Relaxed structures from a DFT study of N on O's site in amorphous Ga-Zn oxide (Ga:Zn = 2:1)

They can include metastable forms and reference structures, such as a clean host or a free molecule. Learned potentials proposed many of the starting structures, and made any amorphous part.

A periodic cell (Ga48NO95Zn24, charge +1), relaxed in r2SCAN:
168
Lattice="12.7739 0 0 0 12.7739 0 0 0 12.7739" pbc="T T T"
Ga 8.918 1.72 0.145
Ga 0.834 4.521 0.089
O 2.561 11.59 0.331
Ga 3.591 5.419 0.416
O 7.106 4.847 0.454
Ga 9.148 11.493 0.572
Ga 4.26 12.261 0.633
O 10.873 7.873 1.016
Ga 4.106 7.977 1.03
Ga 1.998 9.969 1.038
Zn 3.361 2.842 1.091
O 0.106 9.985 1.096
Ga 7.111 9.066 1.211
O 9.82 0.297 1.292
O 12.662 0.983 1.325
Ga 11.54 6.18 1.319
Zn 1.576 0.123 1.383
O 2.189 4.398 1.435
O 7.68 10.784 1.384
O 3.403 1.008 1.506
O 7.728 2.353 1.526
Zn 8.268 5.899 1.664
Ga 6.395 3.789 1.784
O 12.519 3.967 1.773
O 10.06 5.181 1.967
O 8.222 7.809 2
O 3.916 6.256 2.136
O 5.573 8.52 2.069
O 5.023 11.572 2.121
Ga 11.23 0.713 2.419
O 2.941 8.984 2.395
O 10.355 10.201 2.42
Ga 9.846 8.46 2.474
O 4.857 3.187 2.586
O 12.769 6.459 2.673
Ga 12.29 10.634 2.803
O 1.287 11.508 2.78
Ga 11.02 3.857 2.864
O 6.878 5.228 3.012
Ga 8.453 1.721 3.131
O 10.284 2.183 3.109
Ga 0.994 4.612 3.078
Zn 4.272 1.354 3.289
Zn 4.536 9.906 3.326
Ga 6.445 11.893 3.279
Zn 6.102 7.152 3.532
Zn 2.906 7.407 3.511
O 8.121 12.718 3.524
Zn 3.826 4.644 3.592
O 11.454 12.154 3.617
O 2.23 3.335 3.797
Zn 9.573 11.413 3.827
O 10.313 7.473 4.001
Ga 12.177 7.418 4.122
O 12.678 9.249 4.052
O 1.999 5.879 4.214
O 6.275 10.325 4.156
Ga 2.103 11.933 4.336
O 5.522 0.392 4.414
O 12.06 4.227 4.351
O 7.601 2.556 4.504
Zn 7.502 4.426 4.611
O 2.814 0.831 4.686
O 4.504 7.501 4.693
O 3.458 10.767 4.767
O 7.432 7.599 4.901
Ga 9.064 6.974 5.344
O 9.154 10.348 5.346
Ga 1.923 2.467 5.356
O 4.786 4.751 5.421
Zn 7.395 9.49 5.374
Zn 7.065 0.974 5.526
O 0.785 11.626 5.613
O 8.902 5.14 5.663
O 0.23 1.782 5.806
Ga 0.277 9.831 5.781
Ga 1.303 5.871 5.926
O 12.624 7.014 5.857
Ga 12.006 3.442 6.048
Zn 4.23 0.423 6.135
Ga 4.423 6.48 6.193
O 10.266 2.623 6.425
O 1.058 4.135 6.429
Ga 3.312 10.26 6.504
Ga 12.689 0.152 6.572
Ga 4.874 3.322 6.59
O 1.778 9.211 6.556
O 8.216 0.05 6.749
O 3.2 2.556 6.745
O 10.903 12.545 6.742
Ga 10.212 10.808 6.75
O 5.68 1.615 6.867
O 9.579 7.747 6.925
O 11.654 9.712 6.885
O 2.695 6.489 6.987
Ga 9.479 4.209 7.193
Ga 9.62 1.101 7.297
O 11.326 4.679 7.424
Zn 11.519 7.762 7.447
O 3.386 11.912 7.363
O 3.991 8.915 7.523
O 6.89 9.561 7.454
O 5.687 6.723 7.609
O 6.014 3.878 7.896
Ga 2.204 8.056 8.021
Ga 8.498 8.709 8.041
Zn 2.182 3.554 8.1
Zn 7.571 11.56 8.12
O 8.414 2.535 8.286
Ga 5.581 8.489 8.253
O 9.245 10.399 8.315
O 0.493 12.66 8.328
O 8.521 5.225 8.478
Ga 6.674 5.439 8.521
Ga 6.55 2.039 8.555
O 0.366 8.129 8.64
Ga 2.241 12.072 8.845
O 0.566 2.841 8.858
Ga 12.18 4.22 9.018
O 10.26 0.922 9.149
O 6.828 0.241 9.194
O 10.785 7.128 9.353
O 7.888 7.705 9.441
O 3.21 4.456 9.468
O 2.092 10.395 9.586
Ga 11.824 12.755 9.58
O 2.757 7.513 9.716
Zn 0.226 9.875 9.71
O 2.713 0.755 9.846
O 0.432 5.583 9.787
Ga 9.196 6.421 9.771
O 11.481 11.002 9.809
Ga 9.456 2.457 9.853
O 10.735 3.75 10.049
O 5.526 2.32 10.088
O 5.295 8.627 10.059
Ga 2.28 5.828 10.224
Ga 12.414 7.209 10.163
Zn 1.25 1.884 10.38
O 6.327 5.292 10.391
Zn 9.702 10.601 10.361
Zn 4.444 0.823 10.495
O 7.713 10.849 10.454
Zn 4.633 3.902 10.645
Zn 3.21 9.175 10.736
Ga 6.376 9.77 11.036
Ga 7.055 12.562 10.963
O 12.525 0.711 11.079
O 8.272 2.742 11.287
Zn 6.007 7.063 11.253
O 12.527 8.623 11.305
O 4.955 10.949 11.32
O 9.069 5.599 11.413
Ga 7.6 4.472 11.53
N 5.281 12.351 11.763
Zn 10.608 4.437 11.892
O 0.834 2.893 12.034
O 2.102 5.66 12.028
O 8.458 0.121 12.061
O 6.935 8.538 12.239
O 10.146 10.348 12.283
O 12.077 5.579 12.435
Ga 12.192 1.799 12.514
O 4.614 6.787 12.466
O 4.42 3.846 12.581
O 2.973 8.92 12.62
O 10.55 2.622 12.706
Ga 11.585 9.252 12.741

A periodic cell (Ga48NO95Zn24, charge +1), relaxed in HSE06:
168
Lattice="12.7739 0 0 0 12.7739 0 0 0 12.7739" pbc="T T T"
Ga 8.916 1.722 0.139
Ga 0.836 4.502 0.103
Ga 3.582 5.415 0.408
O 2.576 11.572 0.358
O 7.11 4.834 0.459
Ga 9.141 11.499 0.541
Ga 4.267 12.258 0.644
O 10.884 7.867 1.004
Ga 4.115 7.968 1.03
Ga 2.006 9.95 1.036
Zn 3.387 2.842 1.075
O 0.119 9.973 1.103
Ga 7.124 9.044 1.187
O 9.806 0.294 1.286
O 12.654 0.957 1.306
Ga 11.543 6.176 1.324
O 7.707 10.746 1.341
Zn 1.579 0.11 1.392
O 2.195 4.388 1.438
O 3.405 1.007 1.498
O 7.738 2.348 1.528
Zn 8.282 5.885 1.66
Ga 6.418 3.782 1.798
O 12.537 3.943 1.793
O 10.077 5.171 1.98
O 8.238 7.796 1.978
O 3.911 6.255 2.121
O 5.585 8.517 2.057
O 5.04 11.598 2.134
Ga 11.227 0.7 2.399
O 2.954 8.982 2.392
O 10.377 10.18 2.429
Ga 9.854 8.452 2.454
O 4.869 3.188 2.576
O 12.762 6.452 2.677
Ga 12.295 10.628 2.807
O 1.276 11.518 2.797
Ga 11.037 3.846 2.87
O 6.902 5.213 3.018
Ga 8.469 1.695 3.117
O 10.293 2.174 3.093
Ga 1.005 4.602 3.081
Zn 4.25 1.362 3.294
Zn 4.53 9.924 3.313
Ga 6.415 11.92 3.335
Zn 6.113 7.163 3.534
Zn 2.925 7.395 3.505
O 8.108 12.704 3.506
Zn 3.83 4.633 3.596
O 11.444 12.149 3.599
O 2.237 3.334 3.81
Zn 9.568 11.398 3.807
O 10.325 7.485 3.988
Ga 12.185 7.425 4.116
O 12.695 9.25 4.057
O 1.99 5.878 4.206
O 6.247 10.344 4.181
O 5.512 0.425 4.436
O 12.062 4.214 4.36
Ga 2.09 11.938 4.35
O 7.643 2.547 4.492
Zn 7.579 4.412 4.592
O 2.801 0.834 4.694
O 4.513 7.475 4.692
O 3.438 10.768 4.772
O 7.453 7.621 4.88
Ga 9.079 7.005 5.327
Ga 1.92 2.473 5.367
O 4.753 4.739 5.442
Zn 7.387 9.504 5.374
O 9.14 10.374 5.353
Zn 7.058 1.012 5.545
O 8.941 5.172 5.65
O 0.767 11.637 5.618
O 0.229 1.79 5.825
O 12.628 7.016 5.846
Ga 0.274 9.841 5.782
Ga 1.301 5.872 5.915
Ga 12.018 3.446 6.057
Zn 4.207 0.447 6.159
Ga 4.416 6.468 6.195
O 1.07 4.138 6.425
O 10.267 2.655 6.478
Ga 3.308 10.267 6.508
Ga 12.674 0.159 6.578
Ga 4.864 3.327 6.618
O 1.768 9.236 6.576
O 8.208 0.072 6.761
O 3.196 2.55 6.755
Ga 10.201 10.827 6.751
O 10.89 12.563 6.757
O 5.673 1.627 6.883
O 9.574 7.759 6.916
O 11.636 9.724 6.86
O 2.686 6.506 6.973
Ga 9.527 4.271 7.182
Ga 9.603 1.122 7.324
O 11.363 4.704 7.422
Zn 11.516 7.779 7.431
O 3.377 11.912 7.369
O 3.987 8.917 7.517
O 6.885 9.553 7.453
O 5.686 6.717 7.603
O 5.998 3.879 7.92
Ga 2.197 8.06 8.016
Ga 8.494 8.713 8.035
Zn 2.179 3.562 8.104
Zn 7.56 11.564 8.112
Ga 5.574 8.482 8.239
O 8.383 2.499 8.323
O 9.232 10.403 8.309
O 0.488 12.673 8.328
O 8.527 5.218 8.465
Ga 6.678 5.436 8.517
Ga 6.541 2.021 8.575
O 0.357 8.145 8.629
Ga 2.232 12.078 8.846
O 0.57 2.861 8.875
Ga 12.184 4.232 9.029
O 6.778 0.208 9.205
O 10.264 0.938 9.161
O 10.774 7.135 9.347
O 7.892 7.693 9.419
O 3.201 4.479 9.466
O 2.084 10.413 9.601
Ga 11.819 12.761 9.575
O 2.733 7.519 9.713
Zn 0.225 9.886 9.721
O 0.42 5.603 9.796
Ga 9.193 6.418 9.766
O 11.476 11.012 9.79
O 2.714 0.748 9.852
Ga 9.447 2.466 9.858
O 10.723 3.763 10.029
O 5.301 8.622 10.042
O 5.516 2.303 10.097
Ga 12.405 7.23 10.137
Ga 2.265 5.836 10.235
Zn 1.247 1.876 10.381
O 6.34 5.289 10.385
Zn 9.708 10.595 10.36
Zn 4.45 0.792 10.494
O 7.719 10.836 10.473
Zn 4.63 3.897 10.623
Zn 3.198 9.176 10.736
Ga 6.379 9.753 11.027
Ga 7.045 12.539 10.969
O 12.527 0.706 11.072
Zn 5.983 7.057 11.239
O 8.277 2.755 11.298
O 12.516 8.624 11.299
O 4.97 10.937 11.326
O 9.07 5.594 11.402
Ga 7.6 4.477 11.534
N 5.278 12.309 11.768
Zn 10.61 4.429 11.882
O 0.831 2.882 12.04
O 2.09 5.649 12.033
O 8.447 0.129 12.053
O 6.928 8.517 12.222
O 10.173 10.363 12.282
Ga 12.193 1.785 12.507
O 12.077 5.546 12.463
O 4.602 6.781 12.461
O 4.405 3.853 12.558
O 2.975 8.906 12.623
O 10.553 2.604 12.682
Ga 11.595 9.255 12.745

A periodic cell (Ga48O96Zn24), relaxed in r2SCAN:
168
Lattice="12.7739 0 0 0 12.7739 0 0 0 12.7739" pbc="T T T"
Ga 8.921 1.689 0.096
O 4.627 4.003 0.061
Ga 0.895 4.534 0.119
O 7.169 4.984 0.321
O 2.755 11.553 0.405
Ga 4.594 11.728 0.385
Ga 9.077 11.495 0.527
Ga 3.645 5.581 0.614
Ga 4.219 8.548 0.724
O 10.819 7.889 0.976
Ga 1.918 10.009 1.04
O 0.038 10.02 1.063
O 12.627 0.835 1.234
Ga 7.108 9.02 1.249
O 9.773 0.287 1.251
Zn 3.333 2.987 1.285
Ga 11.525 6.222 1.268
Zn 1.648 0.125 1.352
O 7.749 2.438 1.417
O 2.195 4.61 1.509
O 7.729 10.718 1.463
O 3.102 1.23 1.643
Ga 6.265 3.822 1.565
Zn 8.349 5.865 1.716
O 12.606 3.895 1.797
O 10.115 5.134 1.892
O 5.3 12.326 1.948
O 8.23 7.767 2.071
O 5.586 8.425 2.097
O 3.026 8.966 2.269
Ga 11.206 0.694 2.356
O 4.227 5.961 2.426
Ga 9.841 8.454 2.491
O 10.363 10.181 2.457
O 4.982 3.049 2.643
O 12.711 6.482 2.633
O 1.295 11.432 2.727
Ga 11.074 3.829 2.825
Ga 12.264 10.634 2.795
O 6.93 5.137 2.9
Zn 4.439 1.086 3.025
Ga 8.421 1.758 3.039
O 10.281 2.181 3.039
Ga 0.996 4.684 3.122
Ga 6.493 11.887 3.249
Zn 3 7.276 3.3
Zn 6.004 6.932 3.396
O 8.143 12.752 3.5
O 11.447 12.171 3.592
Zn 3.98 4.455 3.69
Zn 4.571 9.492 3.664
Zn 9.562 11.43 3.81
O 2.252 3.458 3.881
O 10.294 7.447 4.015
O 12.659 9.24 4.04
Ga 12.17 7.403 4.124
O 6.273 10.301 4.062
O 1.856 6.048 4.2
O 12.044 4.269 4.345
Ga 2.11 11.904 4.28
O 5.534 0.305 4.504
O 7.658 2.542 4.488
Zn 7.496 4.398 4.548
O 2.798 0.777 4.716
O 4.479 7.637 4.676
O 3.441 10.71 4.749
O 7.339 7.524 4.854
Ga 1.971 2.397 5.311
Ga 8.995 6.959 5.327
Zn 7.375 9.421 5.288
O 9.091 10.366 5.332
Zn 7.063 1.004 5.504
O 4.853 4.86 5.48
O 0.764 11.619 5.554
O 8.845 5.13 5.668
O 0.249 1.822 5.797
Ga 0.229 9.832 5.767
Ga 1.28 5.93 5.929
O 12.576 7.06 5.883
Ga 12.017 3.494 6.047
Zn 4.278 0.428 6.082
Ga 4.438 6.625 6.207
O 10.287 2.649 6.409
Ga 12.688 0.165 6.503
O 1.008 4.226 6.489
Ga 3.26 10.296 6.513
Ga 4.894 3.4 6.631
O 1.724 9.262 6.588
O 8.223 0.075 6.713
O 3.213 2.639 6.714
Ga 10.158 10.832 6.735
O 10.9 12.549 6.669
O 5.701 1.691 6.887
O 9.495 7.784 6.894
O 11.597 9.729 6.872
O 2.699 6.516 6.97
Ga 9.637 1.115 7.23
Ga 9.431 4.214 7.202
O 11.273 4.716 7.431
Zn 11.456 7.78 7.426
O 3.97 8.897 7.443
O 6.827 9.625 7.41
O 3.398 11.944 7.355
O 5.654 6.832 7.688
O 6.005 3.952 7.963
Ga 2.178 8.06 7.997
Ga 8.419 8.76 8.002
Zn 7.487 11.586 8.014
Zn 2.206 3.616 8.078
O 8.433 2.582 8.256
Ga 5.521 8.615 8.335
O 9.175 10.449 8.313
O 0.48 12.672 8.27
O 8.479 5.272 8.495
Ga 6.562 2.092 8.575
Ga 6.628 5.536 8.595
O 0.354 8.15 8.625
O 0.599 2.88 8.837
Ga 2.223 12.111 8.812
Ga 12.202 4.252 8.976
O 10.267 0.909 9.078
O 6.843 0.25 9.167
O 10.778 7.157 9.302
O 7.846 7.773 9.427
O 3.241 4.405 9.547
O 2.044 10.436 9.546
Ga 11.828 12.755 9.537
Ga 9.173 6.496 9.738
O 2.77 7.486 9.668
Zn 0.182 9.896 9.681
Ga 9.518 2.44 9.796
O 0.447 5.6 9.802
O 11.429 11.017 9.785
O 2.69 0.763 9.858
O 10.798 3.713 10.034
O 5.112 9.101 10.037
O 5.573 2.389 10.138
Ga 12.407 7.225 10.127
Ga 2.311 5.818 10.241
Zn 9.627 10.602 10.342
Zn 1.254 1.944 10.369
Zn 4.403 0.965 10.486
O 6.36 5.289 10.479
O 7.59 10.727 10.595
Zn 3.131 9.162 10.663
Zn 4.693 3.971 10.786
Ga 6.999 12.477 10.914
O 12.531 0.75 11.011
O 8.326 2.69 11.219
O 9.168 5.59 11.346
O 12.454 8.641 11.266
Ga 6.396 9.5 11.255
Ga 7.747 4.415 11.427
O 5.322 12.58 11.674
Zn 10.701 4.412 11.863
O 8.394 0.086 12.028
O 0.851 2.909 12.05
O 2.237 5.589 12.039
Zn 6.333 6.598 12.068
O 7.255 8.259 12.292
O 10.104 10.368 12.254
O 12.139 5.576 12.438
Ga 12.22 1.782 12.497
O 2.65 8.913 12.489
O 4.566 6.97 12.585
O 10.569 2.597 12.671
Ga 11.534 9.272 12.71
O 5.271 10.006 12.735

A periodic cell (Ga48NO95Zn24, net moment 1 μB), relaxed in r2SCAN:
168
Lattice="12.7739 0 0 0 12.7739 0 0 0 12.7739" pbc="T T T"
Ga 8.967 1.654 0.107
Ga 0.866 4.548 0.122
O 7.089 4.909 0.333
O 2.772 11.64 0.432
Ga 4.623 11.769 0.397
Ga 9.077 11.474 0.528
Ga 3.585 5.564 0.567
Ga 4.23 8.536 0.731
Zn 3.449 2.892 0.998
O 10.817 7.89 0.981
O 0.064 10.027 1.078
Ga 1.954 10.069 1.057
O 12.633 0.824 1.205
Ga 11.513 6.216 1.244
O 9.801 0.25 1.262
Ga 7.167 8.93 1.25
Zn 1.65 0.16 1.379
O 7.685 10.671 1.379
O 7.878 2.417 1.476
O 2.191 4.595 1.488
Ga 6.511 3.764 1.732
Zn 8.376 5.84 1.708
O 2.968 1.365 1.835
O 12.612 3.884 1.791
O 10.125 5.095 1.851
O 5.321 12.419 1.944
O 8.28 7.726 2.089
O 5.628 8.38 2.099
Ga 11.242 0.671 2.35
O 3.051 8.957 2.257
O 5.036 3.006 2.433
O 4.252 5.92 2.39
Ga 9.881 8.427 2.53
O 10.375 10.162 2.47
O 12.698 6.481 2.597
O 1.329 11.417 2.731
Ga 11.092 3.83 2.833
Ga 12.292 10.614 2.812
Zn 4.441 1.13 3.031
O 7.04 5.121 2.953
Ga 8.509 1.739 3.117
O 10.355 2.154 3.073
Ga 1.04 4.678 3.084
Zn 3.024 7.218 3.245
Ga 6.475 11.925 3.268
Zn 6.022 6.875 3.406
O 8.162 12.723 3.493
Zn 4.057 4.348 3.584
Zn 4.585 9.48 3.636
O 11.483 12.153 3.594
Zn 9.591 11.423 3.812
O 2.287 3.516 3.936
O 10.318 7.41 4.039
O 6.267 10.323 4.05
Ga 12.207 7.374 4.12
O 12.703 9.223 4.053
O 1.793 6.107 4.169
O 12.046 4.299 4.348
Ga 2.127 11.889 4.291
O 5.531 0.333 4.507
O 7.693 2.536 4.511
O 4.47 7.622 4.625
O 2.802 0.754 4.768
Zn 7.172 4.365 4.764
O 7.338 7.553 4.84
O 3.436 10.675 4.763
O 5.211 4.483 5.2
Ga 1.99 2.389 5.302
Ga 8.965 6.904 5.311
Zn 7.397 9.446 5.268
O 9.121 10.365 5.333
Zn 7.075 1.011 5.519
O 0.785 11.598 5.567
O 8.752 5.097 5.672
O 0.262 1.841 5.787
Ga 0.262 9.804 5.788
Ga 1.285 5.94 5.902
O 12.609 7.113 5.902
Ga 12.011 3.518 6.045
Zn 4.29 0.394 6.099
O 10.306 2.666 6.426
Ga 4.333 7.184 6.369
Ga 12.714 0.175 6.485
O 0.981 4.27 6.508
Ga 3.308 10.303 6.541
Ga 4.919 3.314 6.551
O 8.255 0.073 6.707
O 3.203 2.667 6.717
O 1.758 9.303 6.711
Ga 10.193 10.853 6.724
O 10.927 12.568 6.656
O 5.698 1.61 6.917
O 9.496 7.746 6.875
O 11.609 9.725 6.86
O 2.649 6.611 6.972
Ga 9.657 1.127 7.222
Ga 9.402 4.234 7.194
O 4.208 8.886 7.271
O 11.236 4.768 7.422
Zn 11.405 7.765 7.42
O 6.912 9.666 7.392
O 3.437 11.922 7.402
O 5.66 6.851 7.697
O 5.947 3.917 7.936
Zn 2.167 3.653 8.047
Ga 8.494 8.78 7.987
Zn 7.534 11.593 8.024
Ga 1.951 8.033 8.064
O 8.42 2.596 8.246
O 9.24 10.461 8.317
O 0.49 12.686 8.259
Ga 5.69 8.629 8.388
O 8.428 5.293 8.493
Ga 6.56 2.071 8.571
Ga 6.575 5.489 8.55
O 0.2 8.15 8.674
O 0.559 2.897 8.818
Ga 2.214 12.114 8.823
Ga 12.158 4.265 8.963
O 10.268 0.921 9.071
O 6.89 0.249 9.183
O 10.637 7.233 9.387
O 7.767 7.843 9.388
Ga 11.835 0.005 9.525
O 3.144 4.499 9.489
O 2.028 10.428 9.537
O 2.718 7.534 9.649
Ga 9.495 2.441 9.79
O 0.37 5.639 9.779
Ga 9.046 6.508 9.779
Zn 0.169 9.902 9.764
O 11.444 11.049 9.821
O 2.688 0.771 9.858
O 10.753 3.734 10.022
O 5.121 9.143 10.02
O 5.57 2.405 10.111
Ga 12.267 7.208 10.199
Zn 1.254 1.976 10.339
Ga 2.222 5.867 10.265
O 6.322 5.284 10.45
Zn 9.644 10.612 10.354
Zn 4.4 0.989 10.484
Zn 4.613 3.988 10.627
Zn 3.155 9.19 10.645
O 7.612 10.723 10.588
Ga 7.008 12.472 10.928
O 12.553 0.77 10.992
O 8.316 2.657 11.232
O 12.455 8.634 11.307
Ga 6.423 9.493 11.268
Ga 7.653 4.354 11.423
O 9.062 5.56 11.363
O 5.347 12.673 11.702
Zn 10.626 4.406 11.863
O 8.41 0.065 12.042
O 0.869 2.93 12.033
O 2.094 5.74 12.061
Zn 6.273 6.552 12.076
O 7.26 8.192 12.279
O 10.114 10.357 12.264
O 12.079 5.565 12.403
Ga 12.245 1.795 12.481
O 2.67 8.999 12.47
O 4.37 4.022 12.559
O 4.513 6.965 12.567
O 10.584 2.581 12.655
Ga 11.542 9.282 12.747
N 5.222 10.018 12.709

A periodic cell (Ga48NO95Zn24, net moment 1 μB), relaxed in HSE06:
168
Lattice="12.7739 0 0 0 12.7739 0 0 0 12.7739" pbc="T T T"
Ga 8.967 1.652 0.101
Ga 0.865 4.54 0.13
O 7.093 4.898 0.324
O 2.777 11.621 0.445
Ga 4.622 11.769 0.402
Ga 9.074 11.475 0.511
Ga 3.583 5.556 0.562
Ga 4.238 8.53 0.731
Zn 3.432 2.901 1.008
O 10.838 7.879 0.988
Ga 1.962 10.05 1.049
O 0.076 10.019 1.086
O 12.632 0.82 1.2
Ga 7.179 8.914 1.24
O 9.798 0.245 1.253
Ga 11.524 6.203 1.266
Zn 1.651 0.148 1.39
O 7.705 10.646 1.354
O 7.88 2.409 1.47
O 2.192 4.586 1.488
Ga 6.519 3.759 1.722
Zn 8.385 5.825 1.71
O 2.991 1.34 1.808
O 12.618 3.888 1.812
O 10.137 5.093 1.879
O 5.342 12.406 1.939
O 8.297 7.715 2.067
O 5.639 8.378 2.088
Ga 11.24 0.662 2.336
O 3.06 8.953 2.254
O 5.043 3.007 2.415
O 4.245 5.913 2.383
Ga 9.889 8.415 2.522
O 10.395 10.139 2.483
O 12.698 6.482 2.619
O 1.326 11.422 2.747
Ga 11.099 3.821 2.848
Ga 12.301 10.609 2.817
O 7.04 5.113 2.941
Zn 4.469 1.131 2.999
Ga 8.517 1.723 3.102
O 10.358 2.146 3.055
Ga 1.048 4.668 3.093
Zn 3.03 7.208 3.245
Ga 6.471 11.928 3.284
Zn 6.023 6.879 3.399
O 8.161 12.713 3.476
Zn 4.066 4.341 3.581
Zn 4.575 9.48 3.643
O 11.479 12.147 3.577
Zn 9.593 11.411 3.801
O 2.289 3.505 3.938
O 10.317 7.415 4.041
Ga 12.2 7.386 4.126
O 12.714 9.226 4.065
O 6.255 10.325 4.051
O 1.804 6.089 4.17
Ga 2.121 11.891 4.304
O 12.048 4.283 4.36
O 5.533 0.337 4.505
O 7.716 2.524 4.496
O 4.469 7.619 4.629
Zn 7.188 4.349 4.745
O 2.793 0.751 4.783
O 7.349 7.561 4.824
O 3.425 10.678 4.781
O 5.23 4.448 5.186
Ga 1.993 2.386 5.308
Ga 8.963 6.907 5.307
Zn 7.395 9.452 5.264
O 9.11 10.387 5.341
Zn 7.074 1.024 5.517
O 0.777 11.607 5.575
O 8.752 5.104 5.672
O 0.269 1.848 5.81
Ga 0.266 9.816 5.793
Ga 1.283 5.941 5.895
O 12.613 7.113 5.898
Zn 4.285 0.398 6.099
Ga 12.017 3.52 6.056
O 10.307 2.674 6.443
Ga 4.322 7.212 6.376
Ga 12.711 0.182 6.495
O 0.977 4.283 6.518
Ga 4.922 3.313 6.552
Ga 3.304 10.313 6.557
O 8.254 0.092 6.716
O 3.204 2.686 6.716
O 1.753 9.323 6.734
Ga 10.187 10.862 6.725
O 10.926 12.573 6.667
O 11.598 9.73 6.837
O 5.697 1.613 6.918
O 9.485 7.754 6.866
O 2.637 6.637 6.961
Ga 9.659 1.134 7.227
Ga 9.408 4.244 7.189
O 4.221 8.903 7.267
O 11.239 4.763 7.429
Zn 11.395 7.781 7.403
O 6.914 9.665 7.397
O 3.433 11.928 7.413
O 5.649 6.854 7.697
O 5.941 3.92 7.936
Ga 8.492 8.784 7.984
Zn 7.537 11.601 8.021
Zn 2.171 3.667 8.05
Ga 1.923 8.031 8.063
O 8.412 2.599 8.255
O 9.238 10.46 8.314
O 0.488 12.698 8.265
Ga 5.695 8.629 8.387
O 8.422 5.298 8.479
Ga 6.57 5.489 8.541
Ga 6.558 2.068 8.57
O 0.18 8.17 8.668
O 0.57 2.924 8.839
Ga 2.21 12.124 8.831
Ga 12.158 4.276 8.971
O 10.271 0.936 9.069
O 6.877 0.243 9.19
O 10.617 7.249 9.382
O 7.762 7.839 9.373
Ga 11.83 0.014 9.523
O 3.136 4.528 9.493
O 2.685 7.542 9.647
O 2.022 10.451 9.559
Ga 9.492 2.449 9.787
O 0.351 5.662 9.789
Ga 9.036 6.507 9.769
Zn 0.17 9.918 9.787
O 11.441 11.062 9.815
O 2.688 0.769 9.871
O 10.751 3.736 10.016
O 5.127 9.139 10.018
O 5.555 2.403 10.094
Ga 12.248 7.233 10.178
Zn 1.249 1.973 10.347
Ga 2.204 5.878 10.277
O 6.33 5.279 10.44
Zn 9.652 10.606 10.36
Zn 4.408 0.975 10.484
Zn 4.609 3.991 10.617
Zn 3.152 9.192 10.642
O 7.615 10.719 10.601
Ga 7.007 12.463 10.93
O 12.544 0.774 10.989
O 8.319 2.662 11.229
O 9.061 5.554 11.345
O 12.44 8.636 11.306
Ga 6.425 9.489 11.265
Ga 7.655 4.354 11.415
O 5.349 12.662 11.705
Zn 10.629 4.404 11.856
O 8.409 0.068 12.036
O 0.865 2.923 12.047
O 2.086 5.733 12.068
Zn 6.262 6.539 12.071
O 7.244 8.182 12.27
O 10.131 10.359 12.27
O 12.077 5.542 12.433
Ga 12.243 1.788 12.48
O 4.357 4.021 12.549
O 2.681 8.991 12.472
O 10.583 2.571 12.641
O 4.51 6.958 12.574
N 5.222 10.018 12.703
Ga 11.549 9.278 12.761
